Relaxed surfaces of Mg6In2N (P4/mmm)

Miller indices refer to the conventional cell with roughly a = 4.4 Å, c = 9.0 Å. A slab's termination, or an adsorbate's site, needn't be the most stable one. Unless it was free, the lattice is the bulk crystal's, which may come from another functional.

A (100) slab (4 In, 12 Mg and 2 N atoms), relaxed in RPBE with the first 9 atoms held:
18
Lattice="4.4947 0 0 0 9.0078 0 0 0 21.0821" pbc="T T F"
In 2.247 2.358 5.815
Mg 0 4.504 5.842
In 2.247 6.65 5.815
Mg 0 0 5.991
N 0 0 8.167
Mg 2.247 0 8.167
Mg 0 2.156 8.167
Mg 2.247 4.504 8.167
Mg 0 6.851 8.167
Mg 0 0 10.355
In 2.247 2.402 10.446
In 2.247 6.606 10.446
Mg 0 4.504 10.499
N 0 0 12.512
Mg 2.247 0 12.457
Mg 0 2.102 12.681
Mg 0 6.906 12.681
Mg 2.247 4.504 12.861

A (100) slab with Cl added as an adsorbate (1 Cl, 8 In, 24 Mg and 4 N atoms), relaxed in RPBE with the first 18 atoms held:
37
Lattice="8.9895 0 0 0 9.0078 0 0 0 21.0821" pbc="T T F"
In 2.247 2.358 5.815
In 6.742 2.358 5.815
Mg 0 4.504 5.842
Mg 4.495 4.504 5.842
In 2.247 6.65 5.815
In 6.742 6.65 5.815
Mg 0 0 5.991
Mg 4.495 0 5.991
N 0 0 8.167
Mg 2.247 0 8.167
N 4.495 0 8.167
Mg 6.742 0 8.167
Mg 0 2.156 8.167
Mg 4.495 2.156 8.167
Mg 2.247 4.504 8.167
Mg 6.742 4.504 8.167
Mg 0 6.851 8.167
Mg 4.495 6.851 8.167
Mg 4.493 0.012 10.336
Mg 0.001 8.982 10.344
In 2.237 2.415 10.406
In 6.734 2.393 10.377
In 6.772 6.611 10.433
Mg 0.001 4.515 10.487
Mg 4.481 4.511 10.46
In 2.241 6.585 10.459
Mg 2.251 0.032 12.431
Mg 6.74 0.028 12.438
N 4.487 0.009 12.496
N 8.988 0.014 12.496
Mg 4.499 2.107 12.637
Mg 8.964 2.108 12.595
Mg 4.551 6.927 12.567
Mg 6.678 4.451 12.747
Mg 2.267 4.509 12.799
Mg 0.001 6.945 12.763
Cl 1.411 6.035 14.602

A (100) slab with Cl added as an adsorbate (1 Cl, 8 In, 24 Mg and 4 N atoms), relaxed in RPBE with the first 18 atoms held:
37
Lattice="8.9895 0 0 0 9.0078 0 0 0 21.0821" pbc="T T F"
In 2.247 2.358 5.815
In 6.742 2.358 5.815
Mg 0 4.504 5.842
Mg 4.495 4.504 5.842
In 2.247 6.65 5.815
In 6.742 6.65 5.815
Mg 0 0 5.991
Mg 4.495 0 5.991
N 0 0 8.167
Mg 2.247 0 8.167
N 4.495 0 8.167
Mg 6.742 0 8.167
Mg 0 2.156 8.167
Mg 4.495 2.156 8.167
Mg 2.247 4.504 8.167
Mg 6.742 4.504 8.167
Mg 0 6.851 8.167
Mg 4.495 6.851 8.167
Mg 0.002 0.01 10.352
Mg 4.493 0.01 10.352
In 2.247 2.431 10.419
In 6.742 2.388 10.435
In 2.247 6.612 10.372
In 6.742 6.613 10.399
Mg 4.496 4.487 10.489
Mg 8.988 4.487 10.489
Mg 6.742 0.019 12.449
Mg 2.247 8.945 12.471
N 0.013 8.999 12.505
N 4.482 8.999 12.505
Mg 4.539 6.901 12.642
Mg 8.945 6.901 12.642
Mg 0.054 2.075 12.71
Mg 4.44 2.075 12.71
Mg 2.247 4.581 12.747
Mg 6.742 4.499 12.799
Cl 2.247 2.534 14.363

A (100) slab with Cl added as an adsorbate (1 Cl, 8 In, 24 Mg and 4 N atoms), relaxed in RPBE with the first 18 atoms held:
37
Lattice="8.9895 0 0 0 9.0078 0 0 0 21.0821" pbc="T T F"
In 2.247 2.358 5.815
In 6.742 2.358 5.815
Mg 0 4.504 5.842
Mg 4.495 4.504 5.842
In 2.247 6.65 5.815
In 6.742 6.65 5.815
Mg 0 0 5.991
Mg 4.495 0 5.991
N 0 0 8.167
Mg 2.247 0 8.167
N 4.495 0 8.167
Mg 6.742 0 8.167
Mg 0 2.156 8.167
Mg 4.495 2.156 8.167
Mg 2.247 4.504 8.167
Mg 6.742 4.504 8.167
Mg 0 6.851 8.167
Mg 4.495 6.851 8.167
Mg 0 0.015 10.335
Mg 4.495 9.005 10.348
Mg 0 4.493 10.427
In 2.244 6.58 10.412
In 6.745 6.58 10.412
In 2.235 2.411 10.484
In 6.755 2.411 10.484
Mg 4.495 4.494 10.453
Mg 2.259 8.964 12.431
Mg 6.73 8.964 12.431
N 0 8.983 12.492
N 4.495 8.976 12.509
Mg 4.495 2.069 12.64
Mg 0 6.905 12.554
Mg 0 2.038 12.678
Mg 4.495 6.875 12.669
Mg 2.257 4.506 12.804
Mg 6.732 4.506 12.804
Cl 0 3.577 14.554

A (100) slab with OH added as an adsorbate (1 H, 8 In, 24 Mg, 4 N and 1 O atoms), relaxed in RPBE with the first 18 atoms held:
38
Lattice="8.9895 0 0 0 9.0078 0 0 0 21.0821" pbc="T T F"
In 2.247 2.358 5.815
In 6.742 2.358 5.815
Mg 0 4.504 5.842
Mg 4.495 4.504 5.842
In 2.247 6.65 5.815
In 6.742 6.65 5.815
Mg 0 0 5.991
Mg 4.495 0 5.991
N 0 0 8.167
Mg 2.247 0 8.167
N 4.495 0 8.167
Mg 6.742 0 8.167
Mg 0 2.156 8.167
Mg 4.495 2.156 8.167
Mg 2.247 4.504 8.167
Mg 6.742 4.504 8.167
Mg 0 6.851 8.167
Mg 4.495 6.851 8.167
Mg 4.49 8.99 10.341
Mg 8.988 0.027 10.352
In 6.744 2.415 10.445
In 2.256 6.607 10.384
In 6.756 6.574 10.425
In 2.212 2.409 10.458
Mg 0.006 4.499 10.459
Mg 4.514 4.497 10.477
Mg 2.243 8.975 12.442
Mg 6.73 8.971 12.417
N 4.496 8.986 12.505
N 8.983 8.998 12.512
Mg 4.427 2.071 12.588
Mg 0.015 6.9 12.62
Mg 4.508 6.886 12.664
Mg 8.956 2.067 12.799
Mg 2.331 4.569 12.784
Mg 6.772 4.417 12.867
O 7.74 3.083 14.043
H 8.011 3.295 14.95

A (100) slab with OH added as an adsorbate (1 H, 8 In, 24 Mg, 4 N and 1 O atoms), relaxed in RPBE with the first 18 atoms held:
38
Lattice="8.9895 0 0 0 9.0078 0 0 0 21.0821" pbc="T T F"
In 2.247 2.358 5.815
In 6.742 2.358 5.815
Mg 0 4.504 5.842
Mg 4.495 4.504 5.842
In 2.247 6.65 5.815
In 6.742 6.65 5.815
Mg 0 0 5.991
Mg 4.495 0 5.991
N 0 0 8.167
Mg 2.247 0 8.167
N 4.495 0 8.167
Mg 6.742 0 8.167
Mg 0 2.156 8.167
Mg 4.495 2.156 8.167
Mg 2.247 4.504 8.167
Mg 6.742 4.504 8.167
Mg 0 6.851 8.167
Mg 4.495 6.851 8.167
Mg 0.025 0.018 10.371
Mg 4.47 0.018 10.371
In 2.247 2.424 10.398
In 6.742 2.403 10.423
In 2.247 6.628 10.37
In 6.742 6.561 10.396
Mg 0.01 4.459 10.529
Mg 4.485 4.459 10.529
Mg 6.742 0.134 12.442
N 4.551 8.952 12.503
N 8.933 8.952 12.503
Mg 2.247 8.81 12.649
Mg 4.658 6.873 12.656
Mg 8.826 6.873 12.656
Mg 2.247 4.754 12.781
Mg 0.334 1.983 12.868
Mg 4.161 1.983 12.868
Mg 6.742 4.317 12.872
O 2.247 1.577 13.82
H 2.247 1.443 14.785

A (100) slab with OH added as an adsorbate (1 H, 8 In, 24 Mg, 4 N and 1 O atoms), relaxed in RPBE with the first 18 atoms held:
38
Lattice="8.9895 0 0 0 9.0078 0 0 0 21.0821" pbc="T T F"
In 2.247 2.358 5.815
In 6.742 2.358 5.815
Mg 0 4.504 5.842
Mg 4.495 4.504 5.842
In 2.247 6.65 5.815
In 6.742 6.65 5.815
Mg 0 0 5.991
Mg 4.495 0 5.991
N 0 0 8.167
Mg 2.247 0 8.167
N 4.495 0 8.167
Mg 6.742 0 8.167
Mg 0 2.156 8.167
Mg 4.495 2.156 8.167
Mg 2.247 4.504 8.167
Mg 6.742 4.504 8.167
Mg 0 6.851 8.167
Mg 4.495 6.851 8.167
Mg 0.015 0.017 10.367
Mg 4.48 0.017 10.367
In 2.247 2.402 10.443
In 6.742 2.42 10.353
In 2.247 6.614 10.43
In 6.742 6.575 10.368
Mg 0.007 4.484 10.514
Mg 4.488 4.484 10.514
Mg 6.742 8.789 12.43
N 4.532 0 12.534
N 8.952 0 12.534
Mg 2.247 0.149 12.498
Mg 0.123 6.902 12.69
Mg 4.371 6.902 12.69
Mg 4.788 2.076 12.77
Mg 8.696 2.076 12.77
Mg 6.742 4.591 12.811
Mg 2.247 4.389 12.869
O 6.742 2.656 13.762
H 6.742 2.652 14.739

A (100) slab (8 In, 24 Mg and 4 N atoms), relaxed in RPBE with the first 18 atoms held:
36
Lattice="8.9895 0 0 0 9.0078 0 0 0 21.0821" pbc="T T F"
In 2.247 2.358 5.815
In 6.742 2.358 5.815
Mg 0 4.504 5.842
Mg 4.495 4.504 5.842
In 2.247 6.65 5.815
In 6.742 6.65 5.815
Mg 0 0 5.991
Mg 4.495 0 5.991
N 0 0 8.167
Mg 2.247 0 8.167
N 4.495 0 8.167
Mg 6.742 0 8.167
Mg 0 2.156 8.167
Mg 4.495 2.156 8.167
Mg 2.247 4.504 8.167
Mg 6.742 4.504 8.167
Mg 0 6.851 8.167
Mg 4.495 6.851 8.167
Mg 4.496 0.004 10.353
Mg 8.989 0.004 10.353
In 2.247 2.415 10.436
In 6.742 2.416 10.434
In 2.247 6.597 10.433
In 6.742 6.598 10.435
Mg 0.001 4.505 10.488
Mg 4.494 4.505 10.488
Mg 2.247 9.002 12.45
N 0 0.003 12.513
N 4.495 0.003 12.513
Mg 6.742 0.012 12.457
Mg 0.008 2.105 12.682
Mg 4.486 2.105 12.682
Mg 4.501 6.908 12.671
Mg 8.983 6.908 12.671
Mg 2.247 4.515 12.864
Mg 6.742 4.499 12.854

A (112) slab (16 In, 48 Mg and 8 N atoms), relaxed in RPBE:
72
Lattice="6.3565 0 0 0 22.0495 0 0 0 24.7272" pbc="T T F"
In 0 18.177 8.117
In 0 7.41 8.229
Mg 0 1.999 8.339
In 3.178 12.865 8.276
Mg 1.567 15.568 8.267
Mg 4.789 15.568 8.267
In 3.178 2.159 8.409
Mg 1.559 4.779 8.386
Mg 4.798 4.779 8.386
Mg 0 12.772 8.35
Mg 1.613 20.925 8.434
Mg 4.743 20.925 8.434
Mg 3.178 18.334 8.467
Mg 3.178 7.45 8.596
Mg 1.589 10.064 8.639
Mg 4.767 10.064 8.639
N 0 0.022 8.657
N 3.178 20.179 9.747
N 3.178 9.21 9.886
In 0 0.208 10.941
In 3.178 16.377 10.879
In 3.178 5.409 11.002
Mg 1.599 13.768 10.991
Mg 4.757 13.768 10.991
Mg 0 16.606 11.002
Mg 1.603 19.235 11.044
Mg 4.753 19.235 11.044
Mg 3.178 22.001 10.951
Mg 1.589 2.852 11.129
Mg 4.767 2.852 11.129
Mg 1.575 8.287 11.14
Mg 4.782 8.287 11.14
Mg 3.178 10.991 11.108
Mg 0 5.649 11.152
In 0 11.157 11.168
N 0 18.357 12.287
N 0 7.387 12.44
Mg 1.589 0.843 13.599
Mg 4.767 0.843 13.599
In 0 14.588 13.559
Mg 3.178 14.753 13.619
Mg 1.575 17.457 13.587
Mg 4.782 17.457 13.587
Mg 0 20.096 13.575
Mg 1.603 6.509 13.683
Mg 4.753 6.509 13.683
Mg 0 9.139 13.726
Mg 1.599 11.976 13.736
Mg 4.757 11.976 13.736
In 3.178 20.335 13.725
In 0 3.487 13.786
Mg 3.178 3.743 13.776
In 3.178 9.367 13.848
N 3.178 16.534 14.841
N 3.178 5.566 14.98
N 0 3.672 16.071
Mg 1.589 15.681 16.088
Mg 4.767 15.681 16.088
Mg 3.178 18.295 16.131
In 3.178 1.536 16.319
Mg 1.613 4.82 16.293
Mg 4.743 4.82 16.293
Mg 3.178 7.41 16.26
Mg 1.559 20.966 16.341
Mg 4.798 20.966 16.341
Mg 0 1.695 16.388
Mg 0 12.972 16.377
Mg 1.567 10.176 16.46
Mg 4.789 10.176 16.46
In 3.178 12.879 16.452
In 0 18.335 16.498
In 0 7.568 16.61

A (112) slab with Cl added as an adsorbate (1 Cl, 16 In, 48 Mg and 8 N atoms), relaxed in RPBE with the first 37 atoms held:
73
Lattice="6.3565 0 0 0 22.0495 0 0 0 24.7272" pbc="T T F"
In 0 18.177 6.867
In 0 7.41 6.979
In 3.178 12.865 7.026
Mg 1.567 15.568 7.017
Mg 4.789 15.568 7.017
Mg 0 1.999 7.089
Mg 1.559 4.779 7.136
Mg 4.798 4.779 7.136
Mg 0 12.772 7.1
In 3.178 2.159 7.159
Mg 3.178 18.334 7.217
Mg 1.613 20.925 7.184
Mg 4.743 20.925 7.184
Mg 3.178 7.45 7.346
N 0 0.022 7.407
Mg 1.589 10.064 7.389
Mg 4.767 10.064 7.389
N 3.178 20.179 8.497
N 3.178 9.21 8.636
In 3.178 16.377 9.629
In 0 0.208 9.691
Mg 1.599 13.768 9.741
Mg 4.757 13.768 9.741
Mg 3.178 22.001 9.701
In 3.178 5.409 9.752
Mg 0 16.606 9.752
Mg 1.603 19.235 9.794
Mg 4.753 19.235 9.794
Mg 1.589 2.852 9.879
Mg 4.767 2.852 9.879
Mg 0 5.649 9.902
Mg 1.575 8.287 9.89
Mg 4.782 8.287 9.89
Mg 3.178 10.991 9.858
In 0 11.157 9.918
N 0 18.357 11.037
N 0 7.387 11.19
Mg 1.568 0.842 12.328
Mg 4.789 0.842 12.328
In 0 14.583 12.312
Mg 1.568 17.457 12.342
Mg 4.788 17.457 12.342
Mg 0 20.094 12.329
Mg 3.178 14.751 12.368
In 0 3.52 12.547
Mg 1.606 6.509 12.463
Mg 4.75 6.509 12.463
Mg 0 9.149 12.458
Mg 1.599 11.982 12.483
Mg 4.757 11.982 12.483
In 3.178 20.357 12.506
Mg 3.178 3.756 12.558
In 3.178 9.375 12.59
N 3.178 16.529 13.585
N 3.178 5.577 13.741
N -0.001 3.697 14.821
Mg 1.589 15.671 14.83
Mg 4.767 15.671 14.83
Mg 3.178 18.271 14.891
In 3.178 1.376 14.95
Mg 3.178 7.404 15.038
Mg 0.001 1.704 15.09
Mg 1.622 4.829 15.129
Mg 4.734 4.829 15.129
Mg 0 12.962 15.118
Mg 1.537 20.911 15.097
Mg 4.82 20.912 15.097
Mg 1.572 10.172 15.184
Mg 4.784 10.172 15.184
In 3.178 12.872 15.168
In 0 7.636 15.269
In 0 18.301 15.254
Cl 3.178 5.088 17.036

A (112) slab with Cl added as an adsorbate (1 Cl, 16 In, 48 Mg and 8 N atoms), relaxed in RPBE with the first 37 atoms held:
73
Lattice="6.3565 0 0 0 22.0495 0 0 0 24.7272" pbc="T T F"
In 0 18.177 6.867
In 0 7.41 6.979
In 3.178 12.865 7.026
Mg 1.567 15.568 7.017
Mg 4.789 15.568 7.017
Mg 0 1.999 7.089
Mg 1.559 4.779 7.136
Mg 4.798 4.779 7.136
Mg 0 12.772 7.1
In 3.178 2.159 7.159
Mg 3.178 18.334 7.217
Mg 1.613 20.925 7.184
Mg 4.743 20.925 7.184
Mg 3.178 7.45 7.346
N 0 0.022 7.407
Mg 1.589 10.064 7.389
Mg 4.767 10.064 7.389
N 3.178 20.179 8.497
N 3.178 9.21 8.636
In 3.178 16.377 9.629
In 0 0.208 9.691
Mg 1.599 13.768 9.741
Mg 4.757 13.768 9.741
Mg 3.178 22.001 9.701
In 3.178 5.409 9.752
Mg 0 16.606 9.752
Mg 1.603 19.235 9.794
Mg 4.753 19.235 9.794
Mg 1.589 2.852 9.879
Mg 4.767 2.852 9.879
Mg 0 5.649 9.902
Mg 1.575 8.287 9.89
Mg 4.782 8.287 9.89
Mg 3.178 10.991 9.858
In 0 11.157 9.918
N 0 18.357 11.037
N 0 7.387 11.19
In 0 14.596 12.348
Mg 0 20.123 12.294
Mg 1.592 0.85 12.363
Mg 4.765 0.85 12.363
Mg 1.602 6.514 12.439
Mg 4.755 6.514 12.439
Mg 1.584 17.475 12.376
Mg 4.773 17.475 12.376
In 0 3.489 12.51
Mg 3.178 3.754 12.514
Mg 0 9.127 12.493
Mg 1.585 11.962 12.462
Mg 4.771 11.962 12.462
Mg 3.178 14.761 12.453
In 3.178 20.338 12.45
In 3.178 9.367 12.613
N 3.178 16.56 13.613
N 3.178 5.572 13.717
N 0 3.686 14.772
Mg 1.627 4.799 15.04
Mg 4.729 4.799 15.04
Mg 3.178 7.393 15.023
Mg 1.623 15.728 14.971
Mg 4.734 15.728 14.971
Mg 3.178 18.286 14.993
In 3.178 1.588 15.085
Mg 0 1.713 15.118
In 3.178 12.776 15.096
Mg 0 12.976 15.09
In 0 18.479 15.11
Mg 1.573 21.017 15.059
Mg 4.783 21.017 15.059
Mg 1.556 10.134 15.2
Mg 4.801 10.134 15.2
In 0 7.534 15.348
Cl 3.178 16.452 16.889

A (112) slab with OH added as an adsorbate (1 H, 16 In, 48 Mg, 8 N and 1 O atoms), relaxed in RPBE with the first 37 atoms held:
74
Lattice="6.3565 0 0 0 22.0495 0 0 0 24.7272" pbc="T T F"
In 0 18.177 6.867
In 0 7.41 6.979
In 3.178 12.865 7.026
Mg 1.567 15.568 7.017
Mg 4.789 15.568 7.017
Mg 0 1.999 7.089
Mg 1.559 4.779 7.136
Mg 4.798 4.779 7.136
Mg 0 12.772 7.1
In 3.178 2.159 7.159
Mg 3.178 18.334 7.217
Mg 1.613 20.925 7.184
Mg 4.743 20.925 7.184
Mg 3.178 7.45 7.346
N 0 0.022 7.407
Mg 1.589 10.064 7.389
Mg 4.767 10.064 7.389
N 3.178 20.179 8.497
N 3.178 9.21 8.636
In 3.178 16.377 9.629
In 0 0.208 9.691
Mg 1.599 13.768 9.741
Mg 4.757 13.768 9.741
Mg 3.178 22.001 9.701
In 3.178 5.409 9.752
Mg 0 16.606 9.752
Mg 1.603 19.235 9.794
Mg 4.753 19.235 9.794
Mg 1.589 2.852 9.879
Mg 4.767 2.852 9.879
Mg 0 5.649 9.902
Mg 1.575 8.287 9.89
Mg 4.782 8.287 9.89
Mg 3.178 10.991 9.858
In 0 11.157 9.918
N 0 18.357 11.037
N 0 7.387 11.19
Mg 1.57 0.845 12.342
Mg 4.786 0.845 12.342
In 0 14.581 12.316
Mg 1.568 17.456 12.343
Mg 4.788 17.456 12.343
Mg 0 20.094 12.33
Mg 3.178 14.75 12.372
Mg 3.178 3.756 12.515
Mg 1.609 6.525 12.468
Mg 4.748 6.525 12.468
Mg 0 9.153 12.458
Mg 1.601 11.979 12.488
Mg 4.756 11.979 12.488
In 3.178 20.355 12.498
In 0 3.51 12.571
In 3.178 9.363 12.609
N 3.178 16.531 13.588
N 3.178 5.572 13.65
Mg 1.59 15.672 14.834
Mg 4.767 15.672 14.834
N 0 3.723 14.873
Mg 3.178 18.278 14.89
In 3.178 1.428 14.979
Mg 0 1.721 15.111
Mg 1.669 4.809 15.109
Mg 4.688 4.809 15.109
Mg 0 12.952 15.117
Mg 1.541 20.934 15.091
Mg 4.815 20.934 15.091
Mg 3.178 7.288 15.157
In 0 7.632 15.244
Mg 1.579 10.15 15.19
Mg 4.778 10.15 15.19
In 3.178 12.863 15.176
In 0 18.315 15.246
O 3.178 5.452 16.38
H 3.178 5.46 17.349

A (112) slab with OH added as an adsorbate (1 H, 16 In, 48 Mg, 8 N and 1 O atoms), relaxed in RPBE with the first 37 atoms held:
74
Lattice="6.3565 0 0 0 22.0495 0 0 0 24.7272" pbc="T T F"
In 0 18.177 6.867
In 0 7.41 6.979
In 3.178 12.865 7.026
Mg 1.567 15.568 7.017
Mg 4.789 15.568 7.017
Mg 0 1.999 7.089
Mg 1.559 4.779 7.136
Mg 4.798 4.779 7.136
Mg 0 12.772 7.1
In 3.178 2.159 7.159
Mg 3.178 18.334 7.217
Mg 1.613 20.925 7.184
Mg 4.743 20.925 7.184
Mg 3.178 7.45 7.346
N 0 0.022 7.407
Mg 1.589 10.064 7.389
Mg 4.767 10.064 7.389
N 3.178 20.179 8.497
N 3.178 9.21 8.636
In 3.178 16.377 9.629
In 0 0.208 9.691
Mg 1.599 13.768 9.741
Mg 4.757 13.768 9.741
Mg 3.178 22.001 9.701
In 3.178 5.409 9.752
Mg 0 16.606 9.752
Mg 1.603 19.235 9.794
Mg 4.753 19.235 9.794
Mg 1.589 2.852 9.879
Mg 4.767 2.852 9.879
Mg 0 5.649 9.902
Mg 1.575 8.287 9.89
Mg 4.782 8.287 9.89
Mg 3.178 10.991 9.858
In 0 11.157 9.918
N 0 18.357 11.037
N 0 7.387 11.19
In 0 14.575 12.292
Mg 1.574 17.471 12.346
Mg 4.783 17.47 12.347
Mg 0 20.11 12.324
Mg 1.587 0.844 12.362
Mg 4.769 0.844 12.362
Mg 1.601 6.506 12.44
Mg 4.755 6.506 12.44
Mg 3.178 14.747 12.392
In 0 3.492 12.511
Mg 3.178 3.742 12.517
Mg 0 9.126 12.493
Mg 1.597 11.962 12.481
Mg 4.759 11.962 12.481
In 3.178 20.334 12.472
In 3.178 9.355 12.615
N 3.178 16.538 13.603
N 3.178 5.561 13.717
N 0 3.682 14.777
Mg 1.594 15.695 14.842
Mg 4.76 15.693 14.842
Mg 3.178 18.308 14.9
Mg 1.63 4.792 15.044
Mg 4.726 4.791 15.044
Mg 3.178 7.38 15.029
In 3.178 1.57 15.085
Mg 0 1.709 15.114
In 3.178 12.787 15.106
Mg 0 12.859 15.102
Mg 1.562 21.012 15.072
Mg 4.794 21.012 15.072
Mg 1.569 10.113 15.212
Mg 4.787 10.113 15.212
In -0.001 18.436 15.221
In 0 7.522 15.339
O 6.355 14.78 15.896
H 6.355 14.907 16.863

A (111) slab with Cl added as an adsorbate (1 Cl, 6 In, 18 Mg and 3 N atoms), relaxed in RPBE with the first 15 atoms held:
28
Lattice="6.3565 0 0 3.1783 9.552 0 0 0 23.3315" pbc="T T F"
Mg 8.134 8.801 6.341
In 3.171 6.175 6.407
Mg 6.246 6.526 6.71
Mg 4.704 3.744 7.262
Mg 1.601 3.771 7.285
N 6.482 8.434 7.614
Mg 3.104 0.942 8.032
In 6.383 1.292 8.005
Mg 4.693 8.005 8.802
Mg 7.903 7.912 9.068
In 6.34 5.124 9.597
Mg 3.214 5.387 9.677
Mg 1.577 2.671 10.441
Mg 4.755 2.651 10.391
N 3.203 7.437 10.416
Mg 3.231 9.512 11.096
In 3.153 0.173 11.247
Mg 4.784 6.894 11.948
Mg 7.966 7.035 11.86
Mg 6.295 4.343 12.708
In 3.224 3.989 12.832
N 6.488 6.372 13.156
Mg 4.799 1.51 13.527
Mg 1.573 1.549 13.586
In 3.205 8.691 14.208
Mg 6.075 7.991 14.471
Mg 8.051 5.936 14.558
Cl 6.994 6.868 16.5

A (111) slab with Cl added as an adsorbate (1 Cl, 6 In, 18 Mg and 3 N atoms), relaxed in RPBE with the first 15 atoms held:
28
Lattice="6.3565 0 0 3.1783 9.552 0 0 0 23.3315" pbc="T T F"
Mg 8.134 8.801 6.341
In 3.171 6.175 6.407
Mg 6.246 6.526 6.71
Mg 4.704 3.744 7.262
Mg 1.601 3.771 7.285
N 6.482 8.434 7.614
Mg 3.104 0.942 8.032
In 6.383 1.292 8.005
Mg 4.693 8.005 8.802
Mg 7.903 7.912 9.068
In 6.34 5.124 9.597
Mg 3.214 5.387 9.677
Mg 1.577 2.671 10.441
Mg 4.755 2.651 10.391
N 3.203 7.437 10.416
In 3.163 0.194 11.187
Mg 3.203 9.477 11.153
Mg 7.947 6.877 11.797
Mg 4.768 6.876 11.945
In 3.171 4.035 12.683
N 6.477 6.524 13.221
Mg 6.114 4.469 13.377
Mg 4.725 1.55 13.497
Mg 1.499 1.58 13.514
Mg 6.206 8.438 14.06
In 3.135 8.757 14.436
Mg 8.047 6.205 14.653
Cl 7.062 4.352 15.786

A (111) slab with OH added as an adsorbate (1 H, 6 In, 18 Mg, 3 N and 1 O atoms), relaxed in RPBE with the first 15 atoms held:
29
Lattice="6.3565 0 0 3.1783 9.552 0 0 0 23.3315" pbc="T T F"
Mg 8.134 8.801 6.341
In 3.171 6.175 6.407
Mg 6.246 6.526 6.71
Mg 4.704 3.744 7.262
Mg 1.601 3.771 7.285
N 6.482 8.434 7.614
Mg 3.104 0.942 8.032
In 6.383 1.292 8.005
Mg 4.693 8.005 8.802
Mg 7.903 7.912 9.068
In 6.34 5.124 9.597
Mg 3.214 5.387 9.677
Mg 1.577 2.671 10.441
Mg 4.755 2.651 10.391
N 3.203 7.437 10.416
Mg 3.243 9.507 11.104
In 3.158 0.176 11.276
Mg 4.809 6.889 11.938
Mg 7.987 7.051 11.874
Mg 6.336 4.331 12.702
In 3.262 4 12.848
N 6.514 6.353 13.149
Mg 4.847 1.507 13.515
Mg 1.621 1.577 13.609
In 3.281 8.701 14.195
Mg 8.087 5.958 14.569
Mg 6.04 7.843 14.57
O 7.077 6.888 15.989
H 7.405 7.242 16.825

A (111) slab with OH added as an adsorbate (1 H, 6 In, 18 Mg, 3 N and 1 O atoms), relaxed in RPBE with the first 15 atoms held:
29
Lattice="6.3565 0 0 3.1783 9.552 0 0 0 23.3315" pbc="T T F"
Mg 8.134 8.801 6.341
In 3.171 6.175 6.407
Mg 6.246 6.526 6.71
Mg 4.704 3.744 7.262
Mg 1.601 3.771 7.285
N 6.482 8.434 7.614
Mg 3.104 0.942 8.032
In 6.383 1.292 8.005
Mg 4.693 8.005 8.802
Mg 7.903 7.912 9.068
In 6.34 5.124 9.597
Mg 3.214 5.387 9.677
Mg 1.577 2.671 10.441
Mg 4.755 2.651 10.391
N 3.203 7.437 10.416
Mg 3.217 9.476 11.189
In 3.155 0.211 11.252
Mg 7.901 6.938 11.758
Mg 4.702 6.855 12.058
In 3.179 3.978 12.652
Mg 6.262 4.364 12.907
N 6.52 6.406 13.252
Mg 4.779 1.517 13.624
Mg 1.555 1.555 13.672
Mg 6.295 8.308 14.167
O 6.322 2.803 14.315
Mg 8.256 6.058 14.448
In 3.209 8.62 14.392
H 6.294 3.011 15.265

A (111) slab (6 In, 18 Mg and 3 N atoms), relaxed in RPBE with the first 15 atoms held:
27
Lattice="6.3565 0 0 3.1783 9.552 0 0 0 23.3315" pbc="T T F"
Mg 8.134 8.801 6.341
In 3.171 6.175 6.407
Mg 6.246 6.526 6.71
Mg 4.704 3.744 7.262
Mg 1.601 3.771 7.285
N 6.482 8.434 7.614
Mg 3.104 0.942 8.032
In 6.383 1.292 8.005
Mg 4.693 8.005 8.802
Mg 7.903 7.912 9.068
In 6.34 5.124 9.597
Mg 3.214 5.387 9.677
Mg 1.577 2.671 10.441
Mg 4.755 2.651 10.391
N 3.203 7.437 10.416
In 3.161 0.198 11.238
Mg 3.217 9.485 11.162
Mg 7.899 6.97 11.756
Mg 4.691 6.864 12.03
In 3.212 3.986 12.84
Mg 6.287 4.362 12.791
N 6.486 6.421 13.206
Mg 4.786 1.511 13.545
Mg 1.533 1.536 13.562
Mg 6.247 8.319 14.142
In 3.185 8.672 14.43
Mg 8.15 6.059 14.469
